Relaxed structures from a DFT study of an O dangling bond (backed by one Hf) near the interface of amorphous HfO2 on monolayer WSe2

They can include metastable forms and reference structures, such as a clean host or a free molecule. Learned potentials proposed many of the starting structures, and made any amorphous part.

A periodic cell (H15Hf100O208Se64W32, charge +1), relaxed in HSE06+D3(BJ):
419
Lattice="13.1978 11.4296 0 -13.1978 11.4296 0 0 0 20.1295" pbc="T T T"
Se -2.817 3.737 1.644
Se -4.479 6.595 1.645
Se -6.13 9.444 1.643
Se 7.029 9.443 1.62
Se 10.348 9.444 1.606
Se -9.502 9.472 1.649
Se -4.476 12.274 1.647
Se 8.703 12.298 1.596
Se 12.004 12.316 1.643
Se -6.186 15.13 1.614
Se -2.831 15.125 1.619
Se 7.025 15.143 1.601
Se -4.519 18.005 1.584
Se -1.202 17.999 1.6
Se 2.065 18.009 1.629
Se 5.344 18.001 1.619
Se 0.434 20.876 1.626
Se 3.695 3.703 1.709
Se 0.436 3.759 1.708
Se 5.303 6.571 1.667
Se -2.814 9.434 1.726
Se 3.662 9.45 1.736
Se -11.132 12.301 1.682
Se -7.829 12.304 1.672
Se -1.199 12.279 1.702
Se 2.064 12.276 1.718
Se 5.348 12.296 1.675
Se 0.431 15.125 1.653
Se 3.702 15.114 1.663
Se -1.182 6.617 1.754
Se 2.051 6.618 1.767
Se 0.435 9.435 1.875
W -6.167 5.623 3.243
W -7.831 8.505 3.249
W 8.693 8.487 3.242
W -6.166 17.051 3.241
W -2.858 17.051 3.24
W -1.22 2.766 3.328
W -2.853 5.618 3.325
W -4.513 8.496 3.32
W 5.38 8.512 3.291
W -12.774 11.331 3.315
W -9.48 11.341 3.325
W -6.149 11.348 3.291
W 10.341 11.345 3.267
W 7.061 11.352 3.264
W -7.814 14.212 3.318
W -4.505 14.206 3.264
W -1.226 14.201 3.326
W 2.075 14.193 3.339
W 5.386 14.223 3.296
W 8.697 14.202 3.251
W 3.7 17.044 3.273
W 0.415 17.055 3.276
W -1.217 19.901 3.261
W 2.073 19.916 3.287
W 2.062 2.752 3.357
W 0.419 5.636 3.409
W 3.695 5.606 3.357
W -2.856 11.348 3.36
W 3.726 11.348 3.373
W 0.431 11.418 3.425
W -1.265 8.471 3.471
W 2.134 8.483 3.481
Se -4.547 6.556 4.923
Se 5.406 6.585 4.898
Se -9.468 9.418 4.947
Se -6.199 9.438 4.935
Se 7.072 9.444 4.913
Se 10.334 9.429 4.912
Se 8.702 12.305 4.916
Se -6.129 15.179 4.909
Se -2.889 15.188 4.934
Se 3.729 15.17 4.949
Se 7.069 15.169 4.899
Se -4.51 18.004 4.872
Se -1.236 18.007 4.923
Se 2.053 18.009 4.92
Se 5.368 18.019 4.862
Se 0.416 20.838 4.942
Se -2.894 3.703 4.957
Se 0.41 3.693 5.018
Se 3.722 3.689 4.989
Se 3.832 9.46 5.043
Se -11.131 12.259 4.991
Se -7.79 12.302 4.962
Se -4.531 12.332 4.957
Se 2.119 12.342 5.046
Se 5.449 12.328 4.954
Se 11.965 12.272 4.96
Se -1.253 12.353 5.039
Se 0.417 15.188 4.964
Se -1.26 6.528 5.074
Se 2.082 6.536 5.06
Se -2.943 9.462 5.051
Se 0.432 9.531 5.053
O 0.38 9.877 6.741
H -7.347 6.644 7.064
H 5.891 6.596 7.065
H 2.872 17.14 7.102
H 2.85 5.485 7.29
H -4.71 7.067 7.302
O -7.705 14.821 7.274
O 5.467 14.876 7.274
H -4.678 18.457 7.343
H 0.399 0.352 7.56
O 3.588 5.971 7.67
O 0.946 13.585 7.69
O 3.533 17.482 7.71
O 0.151 22.286 7.709
O 0.959 2.058 7.791
O -2.244 2.527 7.798
O -2.22 13.923 7.82
O 6.186 6.245 7.915
O -7.04 6.293 7.909
O -4.794 7.748 7.979
O 8.412 7.712 8.011
O 2.896 9.257 8.021
Hf -7.211 13.113 8.102
Hf 5.965 13.151 8.067
O -10.357 9.394 8.182
O 4.047 12.37 8.176
O -9.16 12.373 8.296
O -5.203 12.747 8.449
O 7.965 12.762 8.422
O -0.119 4.978 8.511
O 1.085 7.572 8.483
O -0.1 16.486 8.499
O 1.04 19.119 8.537
Hf -0.522 3.093 8.636
Hf -0.5 14.606 8.587
Hf 5.047 4.65 8.748
Hf 5.007 16.13 8.748
O -1.219 8.641 8.801
Hf 0.766 9.538 8.803
O 6.032 11.119 8.901
O -1.267 20.079 8.925
O -2.509 6.4 8.995
O -7.15 11.126 8.963
Hf 2.393 13.291 8.963
O -2.521 17.824 9.048
Hf 3.067 7.442 9.06
Hf -10.782 13.307 9.104
Hf 2.997 18.97 9.085
Hf 0.663 21.085 9.119
O 3.201 3.773 9.162
Hf 4.094 10.415 9.16
O 3.222 15.155 9.22
Hf -3.163 8.267 9.271
O -8.173 8.527 9.317
O 5.032 8.477 9.257
Hf -9.106 10.47 9.303
Hf 9.895 13.45 9.316
Hf -3.189 19.686 9.338
O 2.04 11.277 9.43
Hf -3.253 13.434 9.363
Hf -0.469 6.659 9.515
Hf 6.856 7.437 9.496
Hf -6.349 7.483 9.481
O -4.411 15.151 9.628
O 8.748 15.168 9.583
Hf -0.467 18.14 9.561
O -3.288 11.194 9.729
O 9.857 11.212 9.679
O -7.354 14.294 9.71
O 5.807 14.295 9.704
O -5.06 9.188 9.849
O -11.091 11.388 9.828
O 8.112 9.182 9.864
Hf -5.358 11.213 9.886
Hf 7.798 11.21 9.861
O -1.407 1.341 10.152
O 4.139 6.029 10.198
O -1.409 12.751 10.24
O 0.862 14.333 10.184
O -6.673 16.867 10.213
O 6.473 16.88 10.199
O 4.07 17.505 10.185
O 0.859 2.917 10.251
O -1.929 3.617 10.343
O -1.897 15.054 10.313
O 2.269 8.984 10.411
Hf -3.295 5.176 10.56
O 1.688 6.219 10.569
Hf -3.271 16.602 10.612
O 1.613 17.687 10.587
O 2.271 20.449 10.605
O -4.402 7.018 10.68
O -0.06 10.562 10.674
O -4.395 18.459 10.747
Hf 2.29 15.852 10.945
O -0.145 22.016 10.931
Hf 2.359 4.335 11.021
O 8.371 12.869 11.05
O 3.037 13.068 11.004
Hf -5.883 14.728 11.043
Hf 7.286 14.738 11.025
O -0.085 7.983 11.12
O -4.815 12.858 11.084
O -10.015 13.525 11.139
O -2.681 8.95 11.166
O 4.249 10.659 11.239
O -0.078 19.459 11.198
O -2.71 20.42 11.246
Hf -1.919 11.04 11.301
Hf 11.167 11.151 11.267
O -1.638 6.051 11.351
O -8.907 10.747 11.369
O -1.619 17.493 11.395
O -6.802 7.823 11.56
O 6.368 7.825 11.57
Hf 1.774 11.134 11.565
O -6.126 10.472 11.684
O 7.065 10.489 11.679
Hf -0.555 2.677 11.804
Hf -0.577 14.047 11.763
Hf 5.234 6.032 11.908
Hf -11.518 11.001 11.86
Hf 5.219 17.489 11.877
Hf 1.72 7.773 12.004
O -4.37 4.349 12.085
Hf -4.713 8.739 12.059
Hf 8.438 8.767 12.093
O -4.359 15.78 12.131
Hf 1.726 19.182 12.139
O -6.91 13.301 12.299
O 6.294 13.313 12.283
O 0.846 15.622 12.343
O 3.748 16.06 12.294
O 0.88 4.247 12.404
O 3.748 4.681 12.407
O 3.794 7.795 12.403
Hf 4.4 12.635 12.365
Hf -8.813 12.694 12.445
O -6.876 15.84 12.537
O 6.301 15.843 12.549
O 3.829 19.214 12.471
Hf -1.47 7.613 12.618
Hf -7.891 9.347 12.602
Hf 5.234 9.334 12.574
O 0.75 12.634 12.563
O 11.218 12.724 12.603
O 0.733 1.243 12.689
O -1.927 12.625 12.7
Hf -1.504 19.08 12.664
O 1.421 9.607 12.932
O -3.843 10.611 12.882
O 9.349 10.639 12.906
Hf -5.559 11.912 13.131
Hf 7.645 11.938 13.124
O 1.375 20.901 13.167
O 2.949 11.586 13.265
O -1.487 15.115 13.264
O -1.353 3.685 13.392
O -10.268 11.598 13.372
O 0.49 7.164 13.543
O -3.397 8.024 13.489
O -1.263 9.582 13.454
O 0.435 18.42 13.534
O -7.603 11.264 13.619
O 5.562 11.258 13.562
O -3.483 19.508 13.562
O -6.004 8.899 13.682
O 7.084 8.915 13.707
O -4.651 13.662 13.773
O 8.594 13.659 13.766
O -1.226 20.858 13.768
O 3.715 13.893 13.874
Hf -5.369 15.629 13.946
Hf 7.88 15.636 13.924
O -9.519 13.895 14.003
O 5.299 17.731 14.03
O -5.152 6.196 14.126
O -1.679 6.182 14.145
O 5.156 6.29 14.071
Hf -0.066 16.433 14.058
O -5.276 17.631 14.147
O -1.822 17.619 14.141
Hf -2.629 2.372 14.226
Hf 0.115 5.061 14.21
Hf -2.68 13.785 14.215
Hf 1.9 12.999 14.357
Hf 4.363 15.759 14.352
Hf 4.238 4.347 14.458
Hf -11.341 12.951 14.491
O 2.594 5.566 14.624
O -8.326 8.97 14.619
O 4.715 8.989 14.609
O 2.808 16.996 14.569
Hf 0.46 9.581 14.729
Hf -2.883 9.98 14.738
Hf 10.285 9.937 14.802
O 0.621 14.503 14.756
O 0.709 3.146 14.899
O -3.58 4.208 15.129
Hf -6.496 7.522 15.084
Hf 6.547 7.531 15.087
O -5.546 11.364 15.12
O 7.62 11.425 15.109
O 10.498 11.977 15.117
O -6.996 15.279 15.08
O 6.291 15.282 15.083
O -3.609 15.665 15.14
Hf 0.389 20.76 15.144
Hf -3.376 6.453 15.167
O -2.98 12.028 15.234
Hf -3.501 17.901 15.188
Hf 3.583 18.694 15.235
Hf 3.376 7.289 15.265
O 1.324 11.286 15.337
Hf 5.575 10.746 15.53
O -11.991 11.235 15.468
Hf -7.58 10.727 15.572
O 1.833 8.527 15.741
O 2.222 20.067 15.748
O -1.13 10.327 15.828
O -2.93 8.308 15.93
O -2.975 19.692 16.022
O -1.718 2.571 16.114
O -1.732 13.988 16.067
O -0.082 16.555 16.062
O -1.24 21.578 16.185
O -0.095 5.177 16.251
O -7.929 7.07 16.401
O 5.08 7.109 16.404
O 2.276 13.513 16.397
O 2.286 2.054 16.505
O -5.172 6.891 16.456
O 7.881 6.958 16.454
O 4.249 15.373 16.467
O 4.196 3.989 16.556
O -6.533 9.359 16.617
O 6.557 9.381 16.623
O -0.009 19.259 16.639
O 6.02 12.544 16.671
O -7.141 12.555 16.671
O -9.18 11.062 16.836
O 3.979 11.066 16.793
Hf 0.203 14.618 16.825
Hf 0.198 3.203 16.948
O 9.528 10.596 16.939
Hf -4.873 12.157 16.935
O -5.086 14.24 16.88
O 8.099 14.253 16.906
Hf 8.208 12.171 16.992
O -2.993 5.752 17.08
O 2.837 6.629 17.09
O -3.493 10.539 17.073
Hf -1.797 11.926 17.059
Hf 11.401 11.965 17.052
Hf -7.022 14.776 17.064
Hf 6.184 14.832 17.081
O -3.178 17.228 17.137
O 3.033 17.996 17.064
O -0.512 7.909 17.203
Hf -3.141 3.659 17.267
Hf 1.924 11.578 17.35
Hf -3.124 15.123 17.271
Hf -11.271 11.556 17.426
O 0.078 12.582 17.517
O 0.057 1.148 17.599
Hf -2.386 8.784 17.85
Hf -0.744 17.601 17.792
Hf 1.769 19.406 17.799
Hf 1.513 7.976 17.881
O 9.92 13.015 17.919
O -3.212 13.052 17.948
Hf -2.656 20.391 17.895
Hf 3.182 14.558 18.006
O -6.784 16.562 17.994
O 6.494 16.563 18.034
Hf 3.184 3.093 18.102
Hf -0.9 6.031 18.111
O -1.309 15.565 18.081
O -1.355 3.985 18.232
Hf 4.636 6.468 18.223
Hf 4.792 17.887 18.224
Hf -4.951 6.45 18.334
O 1.363 9.951 18.279
O 1.393 15.2 18.281
Hf -5.111 17.802 18.292
O 1.4 21.331 18.276
O 1.386 3.712 18.422
Hf -8.131 11.924 18.433
Hf 5.016 11.941 18.416
O -5.846 11.447 18.535
O -4.353 8.422 18.626
Hf -6.148 9.412 18.57
Hf 6.896 9.383 18.594
O -1.401 10.455 18.617
O 7.26 11.427 18.583
O 5.183 14.005 18.648
O 8.742 8.383 18.691
O 3.059 12.576 18.735
O -7.997 14.001 18.668
H -0.441 10.338 18.758
O 11.493 10.613 18.769
O -10.09 12.536 18.809
O 0.829 18.028 18.841
O -1.85 18.902 18.793
O 6.352 7.446 18.932
O -6.695 7.462 18.941
O -4.196 4.555 18.953
O 0.766 6.563 19.031
O 3.495 8.031 18.996
O -4.26 15.96 18.956
O 3.669 19.479 18.961
O -2.2 7.196 19.056
O 3.636 16.381 19.111
H -0.798 21.9 19.07
O 3.561 4.966 19.16
H -9.053 8.882 19.203
H 3.955 8.865 19.236
O -7.929 10.115 19.23
O 5.146 10.116 19.222
H 2.728 16.722 19.198
H 2.639 5.268 19.27
H -4.775 15.381 19.525
H 8.431 15.434 19.497

A periodic cell (H15Hf100O208Se64W32, net moment 1 μB), relaxed in HSE06+D3(BJ):
419
Lattice="13.1978 11.4296 0 -13.1978 11.4296 0 0 0 20.1295" pbc="T T T"
Se 8.655 12.127 1.548
Se 6.97 14.979 1.543
Se -4.563 17.855 1.542
Se -2.88 3.543 1.557
Se 0.387 3.545 1.6
Se 3.65 3.523 1.633
Se -4.562 6.432 1.554
Se -1.246 6.407 1.585
Se 2.018 6.413 1.617
Se 5.274 6.399 1.581
Se -9.557 9.311 1.635
Se -6.205 9.3 1.595
Se -2.891 9.284 1.588
Se 0.383 9.271 1.607
Se 3.633 9.303 1.618
Se 6.989 9.29 1.566
Se 10.305 9.279 1.575
Se -11.18 12.115 1.64
Se -4.547 12.123 1.569
Se -1.25 12.124 1.597
Se 2.008 12.117 1.626
Se 5.305 12.15 1.605
Se 11.955 12.129 1.599
Se -7.887 12.15 1.635
Se -6.234 14.969 1.562
Se -2.881 14.968 1.563
Se 0.383 14.974 1.592
Se 3.644 14.958 1.617
Se -1.249 17.838 1.572
Se 5.282 17.845 1.583
Se 2.02 17.851 1.613
Se 0.388 20.703 1.606
W -1.27 2.601 3.25
W -6.219 5.461 3.184
W -2.911 5.453 3.201
W -7.878 8.341 3.219
W -4.555 8.332 3.218
W -1.266 8.309 3.247
W 5.317 8.338 3.198
W 8.638 8.328 3.201
W -6.196 11.198 3.241
W -2.906 11.183 3.244
W 6.999 11.196 3.21
W 10.287 11.181 3.229
W -4.551 14.037 3.203
W -1.268 14.027 3.249
W 8.644 14.037 3.189
W 5.332 14.056 3.239
W -6.216 16.893 3.185
W -2.911 16.885 3.199
W 0.366 16.884 3.243
W 3.653 16.874 3.244
W -1.267 19.737 3.237
W 2.009 2.587 3.284
W 3.65 5.445 3.255
W 0.369 5.453 3.252
W 2.022 8.319 3.267
W -12.824 11.165 3.284
W -9.526 11.184 3.299
W 0.373 11.167 3.279
W 3.667 11.185 3.274
W 2.009 14.017 3.274
W -7.866 14.056 3.265
W 2.024 19.751 3.274
Se -4.57 6.405 4.834
Se 5.336 6.427 4.823
Se 6.982 9.279 4.849
Se -6.171 15.015 4.85
Se 7.02 15.004 4.84
Se -4.568 17.843 4.832
Se 5.334 17.847 4.828
Se -2.936 3.565 4.869
Se 0.356 3.561 4.919
Se 3.66 3.553 4.917
Se -1.291 6.4 4.895
Se 2.004 6.409 4.902
Se -9.506 9.259 4.924
Se -6.21 9.275 4.874
Se -2.918 9.27 4.894
Se 0.369 9.255 4.924
Se 3.698 9.265 4.895
Se 10.273 9.269 4.879
Se -11.183 12.118 4.949
Se -1.274 12.132 4.922
Se 2.018 12.116 4.942
Se 8.638 12.148 4.866
Se 11.911 12.13 4.912
Se -7.829 12.156 4.925
Se -4.549 12.154 4.887
Se 5.368 12.153 4.895
Se -2.927 15 4.872
Se 0.359 14.994 4.908
Se 3.664 14.977 4.901
Se -1.291 17.832 4.889
Se 2.005 17.83 4.897
Se 0.362 20.68 4.923
H -7.349 6.582 7.049
H 5.883 6.649 7.026
H 2.85 17.108 7.139
H 2.803 5.454 7.25
H -4.743 7.002 7.314
O -7.72 14.853 7.266
O 5.442 14.869 7.29
H -4.668 18.498 7.33
H -12.796 11.754 7.537
O 3.556 5.952 7.582
O 0.043 10.732 7.728
O 1.019 13.667 7.706
O 3.52 17.455 7.734
O 0.164 22.256 7.693
O 0.953 2.03 7.778
O -2.245 2.526 7.788
O -2.203 13.93 7.839
O -7.043 6.26 7.907
O 6.119 6.328 7.905
O 3.238 9.278 7.875
O -4.819 7.693 7.98
O 8.427 7.74 8.012
Hf -7.217 13.148 8.103
Hf 5.97 13.15 8.08
O -10.364 9.397 8.196
O 4.043 12.386 8.231
O -9.16 12.384 8.282
O -0.101 4.97 8.408
O 7.979 12.758 8.416
O 1.101 7.665 8.488
O -5.212 12.773 8.46
O -0.085 16.481 8.531
Hf -0.517 3.085 8.606
Hf -0.481 14.604 8.597
O 1.057 19.095 8.569
Hf 4.996 4.693 8.714
O -1.284 8.591 8.81
Hf 5.009 16.117 8.778
Hf 3.102 7.563 8.853
O -1.248 20.072 8.944
O -2.524 6.332 8.97
O -7.151 11.159 8.957
O 6.033 11.151 8.951
Hf 2.398 13.291 9.011
O 3.187 3.766 9.136
Hf -10.787 13.297 9.098
O -2.508 17.829 9.055
Hf 3.027 18.97 9.09
Hf 0.691 21.075 9.112
Hf 4.101 10.438 9.207
Hf -3.199 8.192 9.279
O -8.139 8.581 9.261
Hf 0.537 9.555 9.268
Hf -9.095 10.486 9.298
Hf 9.9 13.435 9.305
O 3.224 15.172 9.294
O 5.119 8.516 9.403
Hf -3.267 13.446 9.359
Hf -3.177 19.693 9.351
Hf -0.423 6.611 9.458
Hf -6.392 7.476 9.472
Hf 6.863 7.474 9.505
O 2.054 11.296 9.588
O -4.428 15.173 9.628
O 8.786 15.164 9.598
Hf -0.462 18.137 9.579
O -3.324 11.22 9.75
O 9.871 11.201 9.672
O -7.372 14.329 9.703
O 5.826 14.283 9.717
O -5.078 9.169 9.832
O -11.084 11.374 9.826
O 8.136 9.193 9.895
Hf -5.366 11.211 9.884
Hf 7.809 11.219 9.881
O -1.393 1.334 10.128
O 0.864 2.93 10.222
O 3.971 6.052 10.184
O 0.827 14.287 10.229
O 6.529 16.827 10.222
O -6.772 16.924 10.183
O 4.238 17.646 10.155
O -1.873 3.633 10.345
O 2.403 8.949 10.336
O -1.491 12.764 10.325
O -1.897 15.076 10.323
Hf -3.247 5.16 10.567
O 1.451 6.138 10.64
Hf -3.27 16.611 10.614
O 1.72 17.647 10.62
O 2.292 20.431 10.628
O -4.36 7.01 10.713
O -4.386 18.459 10.751
O -0.091 10.683 10.94
O -0.127 21.993 10.926
Hf 2.348 4.363 10.982
O -0.028 8.15 11.003
O 8.388 12.871 11.041
Hf -5.904 14.743 11.034
Hf 7.306 14.765 11.031
Hf 2.27 15.778 11.031
O -4.835 12.872 11.101
O 3.04 13.182 11.105
O -10.005 13.502 11.117
O -2.68 8.978 11.158
Hf 11.191 11.146 11.25
O -0.041 19.416 11.218
O -1.564 6.123 11.287
O 4.243 10.727 11.327
O -2.69 20.413 11.263
O -8.88 10.736 11.367
Hf -2.033 11.089 11.399
O -1.624 17.495 11.415
O -6.776 7.832 11.555
O 6.408 7.816 11.631
O -6.092 10.471 11.698
O 7.061 10.492 11.693
Hf 1.795 11.274 11.702
Hf -0.519 2.663 11.797
Hf -0.627 14.062 11.802
Hf 5.171 6.073 11.868
Hf 1.778 7.766 11.921
Hf -11.497 10.965 11.863
Hf 5.265 17.501 11.902
O -4.351 4.364 12.098
Hf -4.692 8.728 12.055
Hf 8.438 8.763 12.115
O -4.368 15.787 12.125
Hf 1.766 19.148 12.159
O -6.919 13.329 12.308
O 6.331 13.331 12.302
O 3.768 16.112 12.301
O 0.929 4.152 12.434
O 3.731 4.69 12.389
O 3.811 7.8 12.41
Hf -8.816 12.695 12.436
Hf 4.442 12.679 12.416
O 0.813 15.627 12.392
O -6.885 15.888 12.504
O 3.868 19.23 12.505
Hf -1.42 7.661 12.569
Hf -7.861 9.347 12.624
Hf 5.251 9.361 12.576
O 11.237 12.714 12.578
O 6.311 15.845 12.586
O 0.744 1.208 12.684
O 0.764 12.731 12.681
Hf -1.49 19.081 12.679
O -1.935 12.66 12.784
O 1.503 9.616 12.924
O -3.802 10.647 12.88
O 9.352 10.631 12.92
Hf -5.559 11.947 13.123
Hf 7.662 11.927 13.15
O 1.4 20.877 13.18
O -1.508 15.147 13.301
O -1.336 3.684 13.367
O 0.529 7.13 13.405
O -10.252 11.587 13.371
O 2.976 11.665 13.363
O -3.35 8.018 13.453
O -1.238 9.606 13.463
O -7.582 11.275 13.616
O 5.582 11.284 13.589
O 0.448 18.417 13.56
O -3.478 19.515 13.584
O -5.962 8.876 13.696
O 7.09 8.956 13.741
O 8.617 13.64 13.755
O -4.667 13.691 13.79
O -1.2 20.847 13.78
O 3.759 13.958 13.92
Hf 7.906 15.619 13.943
Hf -5.393 15.662 13.92
O -9.526 13.899 13.988
O -1.617 6.202 14.088
O 5.124 6.292 14.068
Hf -0.09 16.458 14.103
O -5.292 17.655 14.149
O 5.365 17.77 14.059
Hf -2.601 2.359 14.204
Hf 0.169 5.056 14.183
O -5.119 6.184 14.198
O -1.829 17.642 14.173
Hf -2.708 13.845 14.273
Hf 4.218 4.361 14.435
Hf 1.94 13.095 14.438
Hf 4.426 15.808 14.389
Hf -11.337 12.946 14.481
O 2.552 5.57 14.602
O -8.286 8.996 14.644
O 4.691 9.013 14.602
O 2.869 17.038 14.589
Hf 0.497 9.688 14.697
Hf 10.31 9.924 14.81
Hf -2.861 10.029 14.754
O 0.624 14.565 14.828
O 0.711 3.136 14.9
O -7.018 15.275 15.044
O -3.563 4.152 15.081
Hf -3.298 6.458 15.123
Hf 6.514 7.552 15.08
O -5.53 11.368 15.111
O 7.621 11.448 15.136
O 10.549 11.958 15.092
O 6.333 15.307 15.131
O -3.626 15.698 15.146
Hf 3.327 7.303 15.243
Hf -6.403 7.538 15.162
Hf -3.529 17.913 15.208
Hf 0.422 20.746 15.156
O -3.001 12.079 15.27
Hf 3.654 18.724 15.261
O 1.349 11.353 15.374
O -11.973 11.232 15.471
Hf -7.562 10.744 15.573
Hf 5.563 10.768 15.554
O 1.732 8.508 15.719
O -1.108 10.403 15.809
O 2.274 20.086 15.763
O -2.905 8.337 15.902
O -2.95 19.68 16.047
O -1.689 2.553 16.095
O -1.74 14.03 16.114
O -0.093 16.594 16.106
O -1.21 21.56 16.192
O -0.047 5.189 16.256
O 7.847 7.008 16.45
O -7.854 7.073 16.435
O 5.029 7.141 16.384
O 2.296 2.063 16.496
O 4.186 4.019 16.538
O 2.287 13.561 16.454
O 4.279 15.402 16.506
O -5.034 6.931 16.559
O -6.514 9.377 16.632
O 6.531 9.396 16.631
O -7.133 12.588 16.647
O 6.021 12.54 16.708
O 0.062 19.264 16.664
O -9.16 11.087 16.834
O 3.96 11.095 16.813
Hf 0.212 3.202 16.947
O -2.752 5.632 16.866
O 9.538 10.587 16.914
Hf -4.874 12.184 16.922
O 8.112 14.242 16.933
O -5.083 14.257 16.864
Hf 0.198 14.661 16.884
O -3.475 10.551 17.032
Hf 11.426 11.95 17.035
Hf 8.209 12.16 17.02
Hf -7.028 14.785 17.026
O 2.785 6.64 17.064
Hf -1.792 11.966 17.079
Hf 6.211 14.867 17.134
O 3.105 18.017 17.084
Hf -3.123 3.633 17.219
O -3.285 17.232 17.173
O -0.61 7.948 17.324
Hf -3.138 15.151 17.322
Hf -11.258 11.569 17.428
Hf 1.929 11.606 17.393
O 0.073 1.141 17.603
O 0.078 12.622 17.554
Hf -2.458 8.836 17.838
Hf -0.668 17.645 17.842
Hf 1.846 19.432 17.814
Hf 1.456 7.966 17.885
O 9.942 12.99 17.898
O -6.804 16.575 17.948
Hf -2.696 20.389 17.92
O -3.226 13.06 17.974
Hf 3.187 3.109 18.093
Hf -0.973 5.99 18.057
Hf 3.201 14.599 18.051
O -1.321 15.62 18.121
O 6.526 16.562 18.1
O -1.338 3.948 18.236
Hf 4.604 6.473 18.194
O 1.347 9.956 18.26
O 1.403 15.252 18.318
Hf -5.141 17.79 18.282
Hf 4.87 17.882 18.261
O 1.461 21.346 18.303
O 1.39 3.706 18.429
Hf -8.127 11.963 18.429
Hf 5.019 11.956 18.446
Hf -4.787 6.587 18.466
O -5.868 11.482 18.518
Hf 6.862 9.371 18.607
Hf -6.201 9.452 18.608
O -1.413 10.469 18.611
O 7.265 11.409 18.611
O -7.99 14.031 18.647
O 8.716 8.369 18.706
O -4.361 8.638 18.734
H -0.454 10.332 18.737
O 5.192 14.019 18.68
O 11.471 10.609 18.769
O -10.083 12.562 18.806
O 3.065 12.605 18.768
O -1.829 18.916 18.791
O -4.124 4.6 18.88
O -2.588 7.032 18.852
O 6.306 7.44 18.915
O 0.899 18.07 18.88
O 0.69 6.555 19.015
O -6.625 7.481 18.983
O 3.446 8.027 18.96
O -4.312 15.938 18.981
O 3.733 19.489 18.971
O 3.55 4.973 19.146
O 3.661 16.412 19.141
H -0.834 21.894 19.104
H -9.027 8.905 19.231
H 3.902 8.86 19.206
O 5.113 10.106 19.199
H 2.761 16.774 19.23
H 2.628 5.26 19.279
O -7.969 10.167 19.259
H 8.444 15.491 19.366
H -4.828 15.358 19.549
